Relaxed structures: R-3c Zr3O(0001) on P-3m1 MgBr2(0001)

4 cells of Zr3O(0001) on 9 of MgBr2(0001), with [11-20] along [11-20]; the film is strained by +1.6% and +1.6% in the plane and −1.0% along its normal. The learned potential PET-MAD placed the film on the substrate, for up to three pairs of terminations. DFT then relaxed up to 6 Å on each side of the interface, with the rest of the substrate held and the rest of the film rigid, and the same atoms of each slab alone.

The interface (54 Br, 27 Mg, 20 O and 60 Zr atoms), relaxed in r2SCAN+rVV10:
161
Lattice="11.4709 0 0 -5.7354 9.9341 0 0 0 43.2" pbc="T T F"
Br 1.914 1.105 6.775
Br 5.737 1.105 6.775
Br 9.561 1.105 6.775
Br 0.002 4.416 6.775
Br 3.826 4.416 6.775
Br 7.649 4.416 6.775
Br -1.91 7.728 6.775
Br 1.914 7.728 6.775
Br 5.737 7.728 6.775
Mg 0 0.002 8.278
Mg 3.824 0.002 8.278
Mg 7.648 0.002 8.278
Mg -1.912 3.314 8.278
Mg 1.912 3.314 8.278
Mg 5.736 3.314 8.278
Mg -3.823 6.625 8.278
Mg 0 6.625 8.278
Mg 3.824 6.625 8.278
Br 0.003 2.209 9.773
Br 3.826 2.209 9.773
Br 7.65 2.209 9.773
Br -1.909 5.52 9.773
Br 1.914 5.52 9.773
Br 5.738 5.52 9.773
Br -3.821 8.832 9.773
Br 0.002 8.832 9.773
Br 3.826 8.832 9.773
Br 1.912 1.104 13.033
Br 5.735 1.104 13.033
Br 9.559 1.104 13.033
Br 0 4.415 13.033
Br 3.824 4.415 13.033
Br 7.647 4.415 13.033
Br -1.912 7.726 13.033
Br 1.912 7.726 13.033
Br 5.735 7.726 13.033
Mg 0 0 14.53
Mg 3.824 0 14.53
Mg 7.647 0 14.53
Mg -1.912 3.311 14.53
Mg 1.912 3.311 14.53
Mg 5.735 3.311 14.53
Mg -3.824 6.623 14.53
Mg 0 6.623 14.53
Mg 3.824 6.623 14.53
Br 0 2.208 16.027
Br 3.824 2.208 16.027
Br 7.647 2.208 16.027
Br -1.912 5.519 16.027
Br 1.912 5.519 16.027
Br 5.735 5.519 16.027
Br -3.824 8.83 16.027
Br 0 8.83 16.027
Br 3.824 8.83 16.027
Br 1.927 1.081 19.145
Br 5.757 1.101 19.145
Br 9.565 1.094 19.145
Br 0.022 4.415 19.138
Br 3.829 4.41 19.142
Br 7.663 4.393 19.138
Br -1.908 7.719 19.139
Br 1.928 7.71 19.149
Br 5.754 7.725 19.146
Mg -1.891 3.304 20.626
Mg 1.925 3.298 20.627
Mg 5.747 3.305 20.631
Mg -3.809 6.604 20.626
Mg 0.007 6.617 20.631
Mg 3.841 6.612 20.638
Mg -5.723 9.926 20.639
Mg -1.893 9.925 20.631
Mg 1.925 9.923 20.638
Br 0.018 2.203 22.116
Br 3.837 2.2 22.133
Br -1.899 5.506 22.124
Br 5.753 5.507 22.116
Br 0.009 8.821 22.118
Br 3.838 8.821 22.136
Br 7.668 2.205 22.155
Br 1.92 5.504 22.154
Br -3.801 8.809 22.155
Zr 7.7 2.118 25.426
Zr 2.016 5.509 25.423
Zr -3.813 8.823 25.418
Zr 4.846 0.497 25.542
Zr 10.591 0.535 25.531
Zr 1.954 2.15 25.528
Zr 4.824 3.832 25.532
Zr 4.859 7.098 25.537
Zr 1.937 8.783 25.542
Zr -0.887 3.776 25.561
Zr 7.66 5.473 25.562
Zr -0.872 7.165 25.559
O 1.025 0.49 26.746
O 6.759 0.527 26.747
O -1.855 5.477 26.711
O 3.86 5.473 26.747
Zr 2.903 0.436 27.959
Zr 8.645 0.455 27.96
Zr 0.126 2.15 27.991
Zr 5.861 2.179 27.958
Zr 2.868 3.866 27.954
Zr 8.615 3.867 27.957
Zr 0.036 5.411 27.953
Zr 5.743 5.408 27.991
Zr -2.755 7.146 27.951
Zr 2.973 7.137 27.964
Zr 5.752 8.824 27.96
Zr 0.026 8.856 27.994
O 1.008 3.814 29.256
O 6.748 3.819 29.257
O -1.854 8.781 29.257
O 3.878 8.783 29.254
Zr 1.993 2.205 30.547
Zr 7.729 2.205 30.547
Zr -0.876 3.769 30.547
Zr 4.859 3.769 30.547
Zr -0.875 7.172 30.547
Zr 4.861 7.172 30.547
Zr -3.744 8.736 30.547
Zr 1.992 8.736 30.547
Zr 4.783 0.503 30.555
Zr 10.518 0.503 30.555
Zr 1.915 5.471 30.555
Zr 7.65 5.471 30.555
O 3.879 2.161 31.831
O 9.614 2.161 31.831
O 1.011 7.128 31.831
O 6.746 7.128 31.831
Zr 2.884 0.554 33.099
Zr 8.619 0.554 33.099
Zr 0.026 2.096 33.102
Zr 5.762 2.096 33.102
Zr 2.985 3.809 33.106
Zr 8.721 3.809 33.106
Zr 0.016 5.521 33.099
Zr 5.751 5.521 33.099
Zr -2.841 7.063 33.102
Zr 2.894 7.063 33.102
Zr 0.118 8.776 33.106
Zr 5.853 8.776 33.106
O 1.012 0.501 34.335
O 6.748 0.501 34.335
O -1.855 5.468 34.335
O 3.88 5.468 34.335
Zr 4.817 0.415 35.581
Zr 10.552 0.415 35.581
Zr 1.891 2.213 35.593
Zr 7.626 2.213 35.593
Zr -0.815 3.84 35.588
Zr 4.921 3.84 35.588
Zr 1.949 5.382 35.581
Zr 7.684 5.382 35.581
Zr -0.977 7.18 35.593
Zr 4.758 7.18 35.593
Zr -3.682 8.806 35.588
Zr 2.053 8.806 35.588
O 1.012 3.814 36.58
O 6.748 3.814 36.58
O -1.856 8.781 36.58
O 3.88 8.781 36.58

The strained slab of R-3c Zr3O(0001) alone (20 O and 60 Zr atoms), relaxed in r2SCAN+rVV10:
80
Lattice="11.4709 0 0 -5.7354 9.9341 0 0 0 25.6" pbc="T T F"
Zr 4.853 0.529 7.279
Zr 10.588 0.529 7.279
Zr 1.972 2.135 7.267
Zr 7.708 2.135 7.267
Zr -0.909 3.818 7.276
Zr 4.827 3.817 7.276
Zr 1.985 5.496 7.279
Zr 7.72 5.496 7.279
Zr -0.895 7.102 7.267
Zr 4.84 7.101 7.267
Zr -3.777 8.785 7.275
Zr 1.959 8.784 7.275
O 1.02 0.507 8.506
O 6.755 0.507 8.506
O -1.848 5.474 8.506
O 3.888 5.475 8.506
Zr 2.909 0.447 9.729
Zr 8.644 0.447 9.728
Zr 0.127 2.174 9.733
Zr 5.862 2.173 9.733
Zr 2.89 3.869 9.729
Zr 8.625 3.869 9.729
Zr 0.041 5.414 9.728
Zr 5.776 5.414 9.728
Zr -2.741 7.141 9.733
Zr 2.994 7.141 9.733
Zr 0.022 8.836 9.729
Zr 5.757 8.836 9.729
O 1.02 3.818 11.024
O 6.756 3.818 11.024
O -1.847 8.785 11.024
O 3.888 8.785 11.024
Zr 4.792 0.504 12.324
Zr 10.527 0.504 12.324
Zr 2.002 2.205 12.316
Zr 7.737 2.205 12.316
Zr -0.867 3.77 12.316
Zr 4.868 3.77 12.316
Zr 1.924 5.471 12.324
Zr 7.659 5.471 12.324
Zr -0.866 7.173 12.316
Zr 4.87 7.173 12.316
Zr -3.735 8.736 12.316
Zr 2 8.736 12.316
O 3.888 2.161 13.601
O 9.623 2.161 13.601
O 1.02 7.128 13.601
O 6.755 7.128 13.601
Zr 2.892 0.554 14.868
Zr 8.628 0.554 14.868
Zr 0.035 2.096 14.871
Zr 5.771 2.096 14.871
Zr 2.994 3.81 14.875
Zr 8.73 3.81 14.875
Zr 0.025 5.521 14.868
Zr 5.76 5.521 14.868
Zr -2.832 7.063 14.871
Zr 2.903 7.063 14.871
Zr 0.126 8.777 14.875
Zr 5.862 8.777 14.875
O 1.021 0.501 16.105
O 6.757 0.501 16.105
O -1.846 5.468 16.105
O 3.889 5.468 16.105
Zr 4.825 0.415 17.35
Zr 10.561 0.415 17.35
Zr 1.9 2.213 17.362
Zr 7.635 2.213 17.362
Zr -0.806 3.84 17.357
Zr 4.93 3.84 17.357
Zr 1.958 5.383 17.35
Zr 7.693 5.383 17.35
Zr -0.968 7.18 17.362
Zr 4.767 7.18 17.362
Zr -3.673 8.807 17.357
Zr 2.062 8.807 17.357
O 1.021 3.815 18.35
O 6.756 3.815 18.35
O -1.847 8.782 18.35
O 3.889 8.782 18.35

The interface (54 Br, 27 Mg, 20 O and 60 Zr atoms), relaxed in r2SCAN+rVV10:
161
Lattice="11.4709 0 0 -5.7354 9.9341 0 0 0 43.2" pbc="T T F"
Br 1.914 1.105 7.028
Br 5.737 1.105 7.028
Br 9.561 1.105 7.028
Br 0.002 4.416 7.028
Br 3.826 4.416 7.028
Br 7.649 4.416 7.028
Br -1.91 7.728 7.028
Br 1.914 7.728 7.028
Br 5.737 7.728 7.028
Mg 0 0.002 8.53
Mg 3.824 0.002 8.53
Mg 7.648 0.002 8.53
Mg -1.912 3.314 8.53
Mg 1.912 3.314 8.53
Mg 5.736 3.314 8.53
Mg -3.823 6.625 8.53
Mg 0 6.625 8.53
Mg 3.824 6.625 8.53
Br 0.003 2.209 10.025
Br 3.826 2.209 10.025
Br 7.65 2.209 10.025
Br -1.909 5.52 10.025
Br 1.914 5.52 10.025
Br 5.738 5.52 10.025
Br -3.821 8.832 10.025
Br 0.002 8.832 10.025
Br 3.826 8.832 10.025
Br 1.912 1.104 13.285
Br 5.735 1.104 13.285
Br 9.559 1.104 13.285
Br 0 4.415 13.285
Br 3.824 4.415 13.285
Br 7.647 4.415 13.285
Br -1.912 7.726 13.285
Br 1.912 7.726 13.285
Br 5.735 7.726 13.285
Mg 0 0 14.783
Mg 3.824 0 14.783
Mg 7.647 0 14.783
Mg -1.912 3.311 14.783
Mg 1.912 3.311 14.783
Mg 5.735 3.311 14.783
Mg -3.824 6.623 14.783
Mg 0 6.623 14.783
Mg 3.824 6.623 14.783
Br 0 2.208 16.28
Br 3.824 2.208 16.28
Br 7.647 2.208 16.28
Br -1.912 5.519 16.28
Br 1.912 5.519 16.28
Br 5.735 5.519 16.28
Br -3.824 8.83 16.28
Br 0 8.83 16.28
Br 3.824 8.83 16.28
Br -1.924 7.708 19.348
Br 5.768 1.102 19.444
Br 0.026 4.342 19.422
Br 1.971 7.711 19.405
Br 1.905 1.087 19.469
Br 9.584 1.076 19.495
Br 3.847 4.386 19.474
Br 7.652 4.368 19.458
Br 5.74 7.71 19.481
Mg 0.014 6.598 20.808
Mg -3.793 6.597 20.906
Mg -1.893 9.897 20.885
Mg 1.925 9.899 20.947
Mg -1.895 3.29 20.967
Mg 1.934 3.288 20.97
Mg 5.752 3.284 20.981
Mg 3.833 6.593 20.967
Mg -5.714 9.905 21.012
Br -1.86 5.536 22.346
Br -0.008 8.753 22.32
Br 1.889 5.522 22.406
Br -3.76 8.788 22.425
Br 0.016 2.19 22.504
Br 3.846 2.156 22.458
Br 7.665 2.179 22.495
Br 5.763 5.492 22.474
Br 3.822 8.796 22.49
O -2.456 4.508 25.184
O 3.305 4.491 25.157
O -5.339 9.485 25.165
O 0.45 9.522 25.2
Zr 8.153 2.898 26.149
Zr 5.126 4.568 26.14
Zr 2.331 6.068 26.125
Zr -0.438 7.884 26.142
Zr -3.485 9.531 26.129
Zr -0.529 1.127 26.152
Zr 5.21 1.129 26.172
Zr 2.42 2.9 26.151
Zr -0.617 4.57 26.155
Zr -3.391 6.091 26.157
Zr 5.282 7.874 26.153
Zr 2.272 9.526 26.174
O 3.296 1.205 27.412
O 9.038 1.207 27.424
O 0.43 6.173 27.405
O 6.163 6.176 27.41
Zr 7.143 1.25 28.645
Zr 1.407 1.25 28.637
Zr -1.456 2.824 28.64
Zr 4.276 2.825 28.645
Zr 1.334 4.516 28.639
Zr 7.067 4.516 28.642
Zr -1.46 6.221 28.637
Zr 4.271 6.215 28.636
Zr -4.325 7.79 28.64
Zr 1.415 7.783 28.632
Zr -1.538 9.48 28.638
Zr 4.208 9.483 28.652
O 0.427 2.863 29.929
O 6.16 2.863 29.93
O -2.442 7.829 29.928
O 3.294 7.829 29.929
Zr -0.475 1.205 31.214
Zr 5.26 1.205 31.214
Zr 2.314 2.908 31.214
Zr 8.049 2.908 31.214
Zr -0.553 4.473 31.223
Zr 5.182 4.473 31.223
Zr -3.343 6.172 31.214
Zr 2.393 6.172 31.214
Zr -0.554 7.875 31.214
Zr 5.182 7.875 31.214
Zr -3.421 9.44 31.223
Zr 2.315 9.44 31.223
O -2.445 4.516 32.51
O 3.29 4.516 32.51
O -5.313 9.483 32.51
O 0.422 9.483 32.51
Zr 1.427 1.148 33.779
Zr 7.163 1.148 33.779
Zr -1.546 2.852 33.775
Zr 4.189 2.852 33.775
Zr 1.415 4.57 33.787
Zr 7.15 4.57 33.787
Zr -1.44 6.115 33.779
Zr 4.295 6.115 33.779
Zr -4.414 7.819 33.775
Zr 1.322 7.819 33.775
Zr -1.453 9.537 33.787
Zr 4.283 9.537 33.787
O 3.298 1.206 35.009
O 9.034 1.206 35.009
O 0.43 6.173 35.009
O 6.166 6.173 35.009
Zr -0.54 1.212 36.276
Zr 5.195 1.212 36.276
Zr 2.36 2.839 36.279
Zr 8.095 2.839 36.279
Zr -0.526 4.542 36.278
Zr 5.209 4.542 36.278
Zr -3.408 6.179 36.276
Zr 2.328 6.179 36.276
Zr -0.508 7.806 36.279
Zr 5.228 7.806 36.279
Zr -3.394 9.509 36.278
Zr 2.342 9.509 36.278

The strained slab of R-3c Zr3O(0001) alone (20 O and 60 Zr atoms), relaxed in r2SCAN+rVV10:
80
Lattice="11.4709 0 0 -5.7354 9.9341 0 0 0 25.6" pbc="T T F"
O -2.436 4.514 7.237
O 3.299 4.514 7.238
O -5.304 9.481 7.237
O 0.432 9.482 7.237
Zr -0.519 1.112 8.219
Zr 5.217 1.112 8.219
Zr 2.429 2.907 8.22
Zr 8.165 2.907 8.219
Zr -0.607 4.561 8.22
Zr 5.128 4.56 8.22
Zr -3.386 6.079 8.219
Zr 2.349 6.079 8.219
Zr -0.439 7.874 8.22
Zr 5.297 7.874 8.22
Zr -3.475 9.527 8.22
Zr 2.26 9.528 8.22
O 3.305 1.202 9.479
O 9.041 1.202 9.479
O 0.437 6.169 9.479
O 6.173 6.168 9.479
Zr 1.416 1.248 10.711
Zr 7.151 1.248 10.711
Zr -1.45 2.816 10.71
Zr 4.285 2.816 10.711
Zr 1.342 4.515 10.715
Zr 7.077 4.514 10.715
Zr -1.452 6.215 10.711
Zr 4.284 6.214 10.711
Zr -4.318 7.783 10.711
Zr 1.418 7.783 10.711
Zr -1.526 9.481 10.715
Zr 4.209 9.482 10.715
O 0.434 2.859 11.999
O 6.169 2.859 11.999
O -2.434 7.826 11.999
O 3.301 7.826 11.999
Zr -0.467 1.201 13.281
Zr 5.268 1.201 13.281
Zr 2.322 2.904 13.281
Zr 8.057 2.904 13.281
Zr -0.545 4.469 13.29
Zr 5.19 4.469 13.29
Zr -3.335 6.168 13.281
Zr 2.401 6.168 13.281
Zr -0.546 7.871 13.281
Zr 5.19 7.871 13.281
Zr -3.413 9.436 13.29
Zr 2.323 9.436 13.29
O -2.437 4.513 14.577
O 3.298 4.513 14.577
O -5.305 9.48 14.577
O 0.43 9.48 14.577
Zr 1.435 1.145 15.846
Zr 7.171 1.145 15.846
Zr -1.538 2.849 15.842
Zr 4.197 2.849 15.842
Zr -1.432 6.112 15.846
Zr 4.303 6.112 15.846
Zr -4.406 7.816 15.842
Zr 1.33 7.816 15.842
Zr 1.423 4.566 15.854
Zr 7.158 4.566 15.854
Zr -1.445 9.534 15.854
Zr 4.291 9.534 15.854
O 3.306 1.203 17.076
O 9.042 1.203 17.076
O 0.439 6.17 17.076
O 6.174 6.17 17.076
Zr -0.532 1.208 18.343
Zr 5.203 1.208 18.343
Zr 2.368 2.835 18.346
Zr 8.104 2.835 18.346
Zr -0.518 4.538 18.345
Zr 5.217 4.538 18.345
Zr -3.4 6.176 18.343
Zr 2.336 6.176 18.343
Zr -0.499 7.802 18.346
Zr 5.236 7.802 18.346
Zr -3.386 9.505 18.345
Zr 2.35 9.505 18.345
